Relaxed surfaces of Hf4BN2 (C2/m)

Miller indices refer to the conventional cell with roughly a = 10.8 Å, b = 3.3 Å, c = 5.6 Å, beta = 100.0°. A slab's termination, or an adsorbate's site, needn't be the most stable one. Unless it was free, the lattice is the bulk crystal's, which may come from another functional.

A (001) slab with H added as an adsorbate (B6HHf24N12), relaxed in RPBE with the first 21 atoms held:
43
Lattice="4.9796 5.5161 0 -4.9796 5.5161 0 0 0 24.68" pbc="T T F"
Hf -3.32 7.065 6.368
Hf 0 7.065 6.368
Hf 3.32 7.065 6.368
N 0 2.851 6.926
N -1.66 8.367 6.926
N 1.66 8.367 6.926
Hf -1.66 4.424 7.639
Hf 1.66 4.424 7.639
Hf 0 9.94 7.639
B -3.32 5.95 8.297
B 0 5.95 8.297
B 3.32 5.95 8.297
Hf 0 1.934 9.05
Hf -1.66 7.45 9.05
Hf 1.66 7.45 9.05
N -1.66 3.49 9.68
N 1.66 3.49 9.68
N 0 9.006 9.68
Hf -3.32 4.848 10.37
Hf 0 4.848 10.37
Hf 3.32 4.848 10.37
Hf -1.662 2.578 11.809
Hf 1.66 2.579 11.81
Hf 0.002 8.094 11.809
N -3.32 3.949 12.493
N -0.001 3.934 12.502
N 3.32 3.934 12.502
Hf -1.66 5.48 13.133
Hf 1.66 5.495 13.12
Hf 0 10.996 13.133
B -3.32 6.994 13.887
B -0.001 6.991 13.878
B 3.321 6.991 13.878
Hf 0.003 3.001 14.543
Hf -1.663 8.518 14.543
Hf 1.66 8.505 14.54
N 1.66 4.574 15.244
N -1.682 4.552 15.272
N 0.022 10.069 15.272
Hf -3.32 5.86 15.812
Hf 0.006 5.881 15.794
Hf 3.314 5.881 15.794
H 1.66 7.077 16.424
